Relaxed structures: Sc3Ir2Co

One point defect at a time was put into Sc3Ir2Co: Ir vacancy (site 1 of 3); Ir vacancy (site 2 of 3). The perfect cell has 36 atoms. Its lattice was held, and the atoms relaxed.

Sc3Ir2Co (P-3m1), spin-polarized, relaxed in r2SCAN:
{"group": "P-3m1", "cell": {"a": 4.52, "c": 11.07}, "sites": [["Co", "2d", "1/3", "2/3", 0.8327], ["Ir", "1a", 0, 0, 0], ["Ir", "1b", 0, 0, 0.5], ["Ir", "2d", "1/3", "2/3", 0.3315], ["Sc", "2c", 0, 0, 0.2477], ["Sc", "2d", "1/3", "2/3", 0.0828], ["Sc", "2d", "1/3", "2/3", 0.585]]}

A neutral Ir vacancy (site 1 of 3) in Sc3Ir2Co (P-3m1), 36-atom cell, spin-polarized, relaxed in r2SCAN:
{"group": "P-31m", "cell": {"a": 7.828, "c": 11.07}, "sites": [["Co", "6k", 0, 0.3402, 0.8312], ["Ir", "1b", 0, 0, 0.5], ["Ir", "2c", "1/3", "2/3", 0], ["Ir", "2d", "1/3", "2/3", 0.5], ["Ir", "6k", 0, 0.3321, 0.3306], ["Sc", "2e", 0, 0, 0.2433], ["Sc", "4h", "1/3", "2/3", 0.247], ["Sc", "6k", 0, 0.3288, 0.081], ["Sc", "6k", 0, 0.333, 0.5852]]}

A neutral Ir vacancy (site 1 of 3) in Sc3Ir2Co (P-3m1), 36-atom cell, spin-polarized, relaxed in PBEsol:
{"group": "P-31m", "cell": {"a": 7.737, "c": 10.94}, "sites": [["Co", "6k", 0, 0.3411, 0.1674], ["Ir", "1b", 0, 0, 0.5], ["Ir", "2c", "1/3", "2/3", 0], ["Ir", "2d", "1/3", "2/3", 0.5], ["Ir", "6k", 0, 0.3316, 0.6698], ["Sc", "2e", 0, 0, 0.2408], ["Sc", "4h", "1/3", "2/3", 0.2458], ["Sc", "6k", 0, 0.3272, 0.9197], ["Sc", "6k", 0, 0.3326, 0.4134]]}

A neutral Ir vacancy (site 2 of 3) in Sc3Ir2Co (P-3m1), 36-atom cell, spin-polarized, relaxed in r2SCAN:
{"group": "P-31m", "cell": {"a": 7.828, "c": 11.07}, "sites": [["Co", "6k", 0, 0.3294, 0.8324], ["Ir", "1a", 0, 0, 0], ["Ir", "2c", "1/3", "2/3", 0], ["Ir", "2d", "1/3", "2/3", 0.5], ["Ir", "6k", 0, 0.3369, 0.3314], ["Sc", "2e", 0, 0, 0.2503], ["Sc", "4h", "1/3", "2/3", 0.2482], ["Sc", "6k", 0, 0.3288, 0.5833], ["Sc", "6k", 0, 0.3335, 0.0826]]}

A neutral Ir vacancy (site 2 of 3) in Sc3Ir2Co (P-3m1), 36-atom cell, spin-polarized, relaxed in PBEsol:
{"group": "P-31m", "cell": {"a": 7.737, "c": 10.94}, "sites": [["Co", "6k", 0, 0.3299, 0.1659], ["Ir", "1a", 0, 0, 0], ["Ir", "2c", "1/3", "2/3", 0], ["Ir", "2d", "1/3", "2/3", 0.5], ["Ir", "6k", 0, 0.3379, 0.669], ["Sc", "2e", 0, 0, 0.2502], ["Sc", "4h", "1/3", "2/3", 0.2471], ["Sc", "6k", 0, 0.3263, 0.4156], ["Sc", "6k", 0, 0.3325, 0.9174]]}
